Relaxed surfaces of Rh2Te3O9 (Pnma)

Miller indices refer to the conventional cell with roughly a = 7.8 Å, b = 17.7 Å, c = 5.2 Å. A slab's termination, or an adsorbate's site, needn't be the most stable one. Unless it was free, the lattice is the bulk crystal's, which may come from another functional.

A (100) slab (36 O, 8 Rh and 12 Te atoms), relaxed in r2SCAN:
56
Lattice="5.4653 0 0 0 17.8404 0 0 0 21.3238" pbc="T T F"
O 3.336 1.287 7.272
O 3.336 7.633 7.272
Te 1.733 2.178 7.734
Te 1.733 6.742 7.734
O 2.729 4.46 7.886
Te 1.189 13.38 7.922
O 5.332 11.044 7.968
O 5.332 15.716 7.968
O 0.662 0.619 8.345
O 0.662 8.301 8.345
O 2.394 11.969 8.48
O 2.394 14.791 8.48
Rh 1.535 10.112 8.626
Rh 1.535 16.648 8.626
O 5.089 3.085 8.883
O 5.089 5.835 8.883
Rh 4.261 1.245 9.075
Rh 4.261 7.675 9.075
O 3.39 9.519 9.296
O 3.39 17.242 9.296
Te 3.852 4.46 9.423
O 0.12 13.38 9.445
O 2.543 2.225 9.502
O 2.543 6.695 9.502
Te 4.365 11.173 9.626
Te 4.365 15.587 9.626
O 0.49 10.207 10.299
O 0.49 16.553 10.299
O 4.976 1.287 11.025
O 4.976 7.633 11.025
Te 1.101 2.253 11.697
Te 1.101 6.667 11.697
O 2.922 11.145 11.822
O 2.922 15.616 11.822
O 5.345 4.46 11.878
Te 1.614 13.38 11.901
O 2.075 0.599 12.028
O 2.075 8.322 12.028
Rh 1.204 10.165 12.249
Rh 1.204 16.596 12.249
O 0.376 12.006 12.44
O 0.376 14.755 12.44
Rh 3.931 1.192 12.697
Rh 3.931 7.728 12.697
O 3.071 3.049 12.843
O 3.071 5.871 12.843
O 4.803 9.539 12.979
O 4.803 17.221 12.979
O 0.134 2.124 13.355
Te 4.276 4.46 13.402
O 0.134 6.796 13.355
O 2.737 13.38 13.437
Te 3.732 11.099 13.59
Te 3.732 15.662 13.59
O 2.129 10.207 14.052
O 2.129 16.553 14.052

A (100) slab with O added as an adsorbate (37 O, 8 Rh and 12 Te atoms, net moment 2 μB), relaxed in r2SCAN with the first 28 atoms held:
57
Lattice="5.4653 0 0 0 17.8404 0 0 0 21.3238" pbc="T T F"
O 3.336 1.287 6.022
O 3.336 7.633 6.022
Te 1.733 2.178 6.484
Te 1.733 6.742 6.484
O 2.729 4.46 6.636
O 5.332 11.044 6.718
Te 1.189 13.38 6.672
O 5.332 15.716 6.718
O 0.662 0.619 7.095
O 0.662 8.301 7.095
O 2.394 11.969 7.23
O 2.394 14.791 7.23
Rh 1.535 10.112 7.376
Rh 1.535 16.648 7.376
O 5.089 3.085 7.633
O 5.089 5.835 7.633
Rh 4.261 1.245 7.825
Rh 4.261 7.675 7.825
O 3.39 9.519 8.046
O 3.39 17.242 8.046
Te 3.852 4.46 8.173
O 0.12 13.38 8.195
O 2.543 2.225 8.252
O 2.543 6.695 8.252
Te 4.365 11.173 8.376
Te 4.365 15.587 8.376
O 0.49 10.207 9.049
O 0.49 16.553 9.049
O 4.903 1.291 9.791
O 4.978 7.618 9.777
Te 1.033 2.191 10.415
Te 1.104 6.65 10.449
O 5.398 4.479 10.649
O 2.934 11.149 10.587
Te 1.594 13.385 10.647
O 2.87 15.593 10.582
O 2.088 0.563 10.79
O 2.083 8.311 10.774
Rh 1.217 10.155 11.001
Rh 1.168 16.569 11.017
O 0.385 11.994 11.214
O 0.321 14.738 11.156
Rh 3.934 7.71 11.448
O 3.132 3.064 11.474
O 3.087 5.856 11.587
Rh 3.877 1.166 11.655
O 4.814 9.522 11.729
O 4.735 17.177 11.742
O 0.143 2.091 12.124
Te 4.294 4.447 12.15
O 0.14 6.791 12.108
O 2.715 13.438 12.193
Te 3.751 11.062 12.344
Te 3.661 15.588 12.373
O 2.144 10.179 12.804
O 2.031 16.432 12.823
O 3.326 1.085 13.301

A (100) slab with O added as an adsorbate (37 O, 8 Rh and 12 Te atoms, net moment 2 μB), relaxed in r2SCAN with the first 28 atoms held:
57
Lattice="5.4653 0 0 0 17.8404 0 0 0 21.3238" pbc="T T F"
O 3.336 1.287 6.022
O 3.336 7.633 6.022
Te 1.733 2.178 6.484
Te 1.733 6.742 6.484
O 2.729 4.46 6.636
O 5.332 11.044 6.718
Te 1.189 13.38 6.672
O 5.332 15.716 6.718
O 0.662 0.619 7.095
O 0.662 8.301 7.095
O 2.394 11.969 7.23
O 2.394 14.791 7.23
Rh 1.535 10.112 7.376
Rh 1.535 16.648 7.376
O 5.089 3.085 7.633
O 5.089 5.835 7.633
Rh 4.261 1.245 7.825
Rh 4.261 7.675 7.825
O 3.39 9.519 8.046
O 3.39 17.242 8.046
Te 3.852 4.46 8.173
O 0.12 13.38 8.195
O 2.543 2.225 8.252
O 2.543 6.695 8.252
Te 4.365 11.173 8.376
Te 4.365 15.587 8.376
O 0.49 10.207 9.049
O 0.49 16.553 9.049
O 4.877 7.43 9.745
O 4.998 1.382 9.766
Te 1.151 2.302 10.499
Te 1.053 6.708 10.481
O 2.914 15.699 10.573
O 5.324 4.451 10.735
O 2.003 8.412 10.696
O 2.108 0.621 10.755
Te 1.593 13.37 10.764
O 2.765 11.269 10.975
Rh 1.16 16.633 10.997
Rh 1.052 10.255 11.052
O 0.312 14.79 11.133
O 4.599 9.606 11.288
O 0.272 12.083 11.261
Rh 4.002 1.156 11.441
Rh 3.87 7.801 11.514
O 4.827 17.254 11.625
O 3.086 3.002 11.71
O 3.036 5.884 11.744
O 0.181 2.048 12.132
O 0.092 6.899 12.13
Te 4.234 4.495 12.248
O 2.616 13.741 12.369
Te 3.579 15.541 12.391
Te 3.494 10.525 12.701
O 2.059 16.595 12.802
O 1.543 10.243 12.893
O 3.387 8.581 13.193

A (100) slab with OH added as an adsorbate (1 H, 37 O, 8 Rh and 12 Te atoms, net moment 1 μB), relaxed in r2SCAN with the first 28 atoms held:
58
Lattice="5.4653 0 0 0 17.8404 0 0 0 21.3238" pbc="T T F"
O 3.336 1.287 6.022
O 3.336 7.633 6.022
Te 1.733 2.178 6.484
Te 1.733 6.742 6.484
O 2.729 4.46 6.636
O 5.332 11.044 6.718
Te 1.189 13.38 6.672
O 5.332 15.716 6.718
O 0.662 0.619 7.095
O 0.662 8.301 7.095
O 2.394 11.969 7.23
O 2.394 14.791 7.23
Rh 1.535 10.112 7.376
Rh 1.535 16.648 7.376
O 5.089 3.085 7.633
O 5.089 5.835 7.633
Rh 4.261 1.245 7.825
Rh 4.261 7.675 7.825
O 3.39 9.519 8.046
O 3.39 17.242 8.046
Te 3.852 4.46 8.173
O 0.12 13.38 8.195
O 2.543 2.225 8.252
O 2.543 6.695 8.252
Te 4.365 11.173 8.376
Te 4.365 15.587 8.376
O 0.49 10.207 9.049
O 0.49 16.553 9.049
O 4.982 1.306 9.778
O 4.9 7.614 9.778
Te 1.043 6.714 10.425
Te 1.107 2.279 10.456
O 2.849 11.15 10.575
O 2.947 15.605 10.601
O 5.404 4.421 10.651
Te 1.582 13.368 10.663
O 2.093 0.614 10.765
O 2.04 8.353 10.812
Rh 1.135 10.186 11.013
Rh 1.232 16.612 11.004
O 0.291 12.025 11.148
O 0.398 14.773 11.242
Rh 3.94 1.223 11.45
O 3.14 5.865 11.41
O 3.092 3.071 11.592
Rh 3.892 7.748 11.572
O 4.714 9.57 11.705
O 4.827 17.251 11.729
O 0.151 2.124 12.116
Te 4.289 4.504 12.144
O 0.132 6.793 12.124
O 2.7 13.265 12.207
Te 3.636 11.164 12.362
Te 3.77 15.724 12.35
O 2.004 10.307 12.824
O 2.16 16.604 12.805
O 3.257 7.814 13.347
H 2.415 8.304 13.337

A (100) slab with OH added as an adsorbate (1 H, 37 O, 8 Rh and 12 Te atoms, net moment 1 μB), relaxed in r2SCAN with the first 28 atoms held:
58
Lattice="5.4653 0 0 0 17.8404 0 0 0 21.3238" pbc="T T F"
O 3.336 1.287 6.022
O 3.336 7.633 6.022
Te 1.733 2.178 6.484
Te 1.733 6.742 6.484
O 2.729 4.46 6.636
O 5.332 11.044 6.718
Te 1.189 13.38 6.672
O 5.332 15.716 6.718
O 0.662 0.619 7.095
O 0.662 8.301 7.095
O 2.394 11.969 7.23
O 2.394 14.791 7.23
Rh 1.535 10.112 7.376
Rh 1.535 16.648 7.376
O 5.089 3.085 7.633
O 5.089 5.835 7.633
Rh 4.261 1.245 7.825
Rh 4.261 7.675 7.825
O 3.39 9.519 8.046
O 3.39 17.242 8.046
Te 3.852 4.46 8.173
O 0.12 13.38 8.195
O 2.543 2.225 8.252
O 2.543 6.695 8.252
Te 4.365 11.173 8.376
Te 4.365 15.587 8.376
O 0.49 10.207 9.049
O 0.49 16.553 9.049
O 5.002 1.382 9.764
O 4.898 7.456 9.755
Te 1.156 2.303 10.496
Te 1.082 6.721 10.478
O 2.911 15.697 10.574
O 5.352 4.404 10.717
O 2.111 0.615 10.76
O 2.016 8.399 10.783
Te 1.563 13.377 10.754
O 2.789 11.279 10.916
Rh 1.063 10.258 11.035
Rh 1.156 16.636 11
O 0.298 14.802 11.141
O 0.274 12.093 11.29
Rh 4.006 1.147 11.438
O 4.623 9.57 11.394
Rh 3.911 7.75 11.512
O 4.829 17.253 11.615
O 3.098 2.982 11.718
O 3.075 5.841 11.703
O 0.184 2.037 12.131
O 0.137 6.852 12.146
Te 4.27 4.466 12.234
O 2.615 13.732 12.357
Te 3.567 15.523 12.391
Te 3.507 10.622 12.655
O 2.05 16.582 12.805
O 1.63 10.309 12.924
O 3.41 8.508 13.333
H 2.448 8.448 13.462

A (100) slab with OH added as an adsorbate (1 H, 37 O, 8 Rh and 12 Te atoms, net moment 1 μB), relaxed in r2SCAN with the first 28 atoms held:
58
Lattice="5.4653 0 0 0 17.8404 0 0 0 21.3238" pbc="T T F"
O 3.336 1.287 6.022
O 3.336 7.633 6.022
Te 1.733 2.178 6.484
Te 1.733 6.742 6.484
O 2.729 4.46 6.636
O 5.332 11.044 6.718
Te 1.189 13.38 6.672
O 5.332 15.716 6.718
O 0.662 0.619 7.095
O 0.662 8.301 7.095
O 2.394 11.969 7.23
O 2.394 14.791 7.23
Rh 1.535 10.112 7.376
Rh 1.535 16.648 7.376
O 5.089 3.085 7.633
O 5.089 5.835 7.633
Rh 4.261 1.245 7.825
Rh 4.261 7.675 7.825
O 3.39 9.519 8.046
O 3.39 17.242 8.046
Te 3.852 4.46 8.173
O 0.12 13.38 8.195
O 2.543 2.225 8.252
O 2.543 6.695 8.252
Te 4.365 11.173 8.376
Te 4.365 15.587 8.376
O 0.49 10.207 9.049
O 0.49 16.553 9.049
O 4.922 1.151 9.665
O 4.986 7.586 9.807
Te 1.132 2.332 10.494
O 2.962 11.307 10.544
O 2.048 0.58 10.557
Te 1.154 6.778 10.598
Te 1.645 13.454 10.619
O 2.949 15.66 10.551
O 2.187 8.449 10.653
Rh 1.271 10.263 10.958
Rh 1.215 16.627 10.962
Rh 3.874 1.143 11.246
O 5.456 4.722 11.205
O 0.416 12.09 11.161
O 0.399 14.798 11.219
O 2.86 2.824 11.313
Rh 3.999 7.935 11.488
O 4.849 9.737 11.613
O 4.826 17.238 11.694
O 3.135 6.125 11.863
O 0.077 1.986 12.029
O 0.316 7.331 12.207
O 2.772 13.474 12.163
Te 3.793 11.256 12.312
Te 3.743 15.705 12.333
Te 4.184 4.659 12.573
O 2.157 16.655 12.748
O 2.215 10.309 12.752
H 0.108 6.348 13.52
O 5.132 5.578 13.959

A (100) slab (36 O, 8 Rh and 12 Te atoms), relaxed in HSE06+D4 with the first 28 atoms held:
56
Lattice="5.4653 0 0 0 17.8404 0 0 0 21.3238" pbc="T T F"
O 3.336 1.287 6.022
O 3.336 7.633 6.022
Te 1.733 2.178 6.484
Te 1.733 6.742 6.484
O 2.729 4.46 6.636
O 5.332 11.044 6.718
Te 1.189 13.38 6.672
O 5.332 15.716 6.718
O 0.662 0.619 7.095
O 0.662 8.301 7.095
O 2.394 11.969 7.23
O 2.394 14.791 7.23
Rh 1.535 10.112 7.376
Rh 1.535 16.648 7.376
O 5.089 3.085 7.633
O 5.089 5.835 7.633
Rh 4.261 1.245 7.825
Rh 4.261 7.675 7.825
O 3.39 9.519 8.046
O 3.39 17.242 8.046
Te 3.852 4.46 8.173
O 0.12 13.38 8.195
O 2.543 2.225 8.252
O 2.543 6.695 8.252
Te 4.365 11.173 8.376
Te 4.365 15.587 8.376
O 0.49 10.207 9.049
O 0.49 16.553 9.049
O 4.977 1.293 9.755
O 4.977 7.627 9.755
Te 1.113 2.226 10.405
Te 1.113 6.695 10.405
O 2.933 11.132 10.52
O 2.933 15.629 10.52
O 5.37 4.46 10.56
Te 1.613 13.38 10.613
O 2.09 0.597 10.746
O 2.09 8.323 10.746
Rh 1.224 10.17 10.971
Rh 1.224 16.59 10.971
O 0.401 11.999 11.15
O 0.401 14.762 11.15
Rh 3.953 1.193 11.402
Rh 3.953 7.727 11.402
O 3.109 3.044 11.491
O 3.109 5.876 11.491
O 4.81 9.541 11.674
O 4.81 17.22 11.674
O 0.142 2.114 12.05
Te 4.287 4.46 12.051
O 0.142 6.807 12.05
O 2.747 13.38 12.115
Te 3.75 11.092 12.26
Te 3.75 15.668 12.26
O 2.167 10.205 12.746
O 2.167 16.556 12.746

A (100) slab with O added as an adsorbate (37 O, 8 Rh and 12 Te atoms, net moment 2 μB), relaxed in HSE06+D4 with the first 28 atoms held:
57
Lattice="5.4653 0 0 0 17.8404 0 0 0 21.3238" pbc="T T F"
O 3.336 1.287 6.022
O 3.336 7.633 6.022
Te 1.733 2.178 6.484
Te 1.733 6.742 6.484
O 2.729 4.46 6.636
O 5.332 11.044 6.718
Te 1.189 13.38 6.672
O 5.332 15.716 6.718
O 0.662 0.619 7.095
O 0.662 8.301 7.095
O 2.394 11.969 7.23
O 2.394 14.791 7.23
Rh 1.535 10.112 7.376
Rh 1.535 16.648 7.376
O 5.089 3.085 7.633
O 5.089 5.835 7.633
Rh 4.261 1.245 7.825
Rh 4.261 7.675 7.825
O 3.39 9.519 8.046
O 3.39 17.242 8.046
Te 3.852 4.46 8.173
O 0.12 13.38 8.195
O 2.543 2.225 8.252
O 2.543 6.695 8.252
Te 4.365 11.173 8.376
Te 4.365 15.587 8.376
O 0.49 10.207 9.049
O 0.49 16.553 9.049
O 4.921 1.279 9.762
O 4.979 7.619 9.755
Te 1.05 2.164 10.371
Te 1.115 6.677 10.402
O 2.944 11.131 10.534
O 2.879 15.606 10.524
O 5.417 4.468 10.575
Te 1.594 13.382 10.606
O 2.096 8.31 10.743
O 2.093 0.563 10.761
Rh 1.236 10.158 10.973
Rh 1.182 16.561 10.984
O 0.346 14.739 11.113
O 0.413 11.985 11.176
O 3.163 3.048 11.389
Rh 3.956 7.708 11.401
O 3.124 5.859 11.478
Rh 3.9 1.168 11.585
O 4.822 9.523 11.675
O 4.739 17.181 11.687
Te 4.303 4.445 12.044
O 0.147 6.798 12.05
O 0.142 2.073 12.063
O 2.727 13.441 12.117
Te 3.767 11.054 12.265
Te 3.674 15.592 12.286
O 2.181 10.173 12.748
O 2.069 16.432 12.768
O 3.336 1.094 13.21

A (100) slab with OH added as an adsorbate (1 H, 37 O, 8 Rh and 12 Te atoms, net moment 1 μB), relaxed in HSE06+D4 with the first 28 atoms held:
58
Lattice="5.4653 0 0 0 17.8404 0 0 0 21.3238" pbc="T T F"
O 3.336 1.287 6.022
O 3.336 7.633 6.022
Te 1.733 2.178 6.484
Te 1.733 6.742 6.484
O 2.729 4.46 6.636
O 5.332 11.044 6.718
Te 1.189 13.38 6.672
O 5.332 15.716 6.718
O 0.662 0.619 7.095
O 0.662 8.301 7.095
O 2.394 11.969 7.23
O 2.394 14.791 7.23
Rh 1.535 10.112 7.376
Rh 1.535 16.648 7.376
O 5.089 3.085 7.633
O 5.089 5.835 7.633
Rh 4.261 1.245 7.825
Rh 4.261 7.675 7.825
O 3.39 9.519 8.046
O 3.39 17.242 8.046
Te 3.852 4.46 8.173
O 0.12 13.38 8.195
O 2.543 2.225 8.252
O 2.543 6.695 8.252
Te 4.365 11.173 8.376
Te 4.365 15.587 8.376
O 0.49 10.207 9.049
O 0.49 16.553 9.049
O 4.981 1.308 9.757
O 4.917 7.628 9.759
Te 1.117 2.251 10.409
Te 1.054 6.739 10.382
O 2.86 11.138 10.521
O 2.953 15.62 10.549
O 5.419 4.431 10.573
Te 1.585 13.365 10.618
O 2.102 0.614 10.74
O 2.054 8.351 10.782
Rh 1.157 10.189 10.979
Rh 1.248 16.607 10.975
O 0.321 12.019 11.106
O 0.426 14.776 11.199
O 3.174 5.881 11.339
Rh 3.958 1.226 11.404
O 3.127 3.07 11.492
Rh 3.91 7.744 11.523
O 4.725 9.565 11.653
O 4.832 17.248 11.674
Te 4.304 4.501 12.043
O 0.155 2.121 12.056
O 0.131 6.807 12.065
O 2.714 13.257 12.132
Te 3.657 11.162 12.277
Te 3.783 15.73 12.272
O 2.194 16.607 12.75
O 2.055 10.294 12.771
O 3.268 7.829 13.257
H 2.488 8.415 13.261
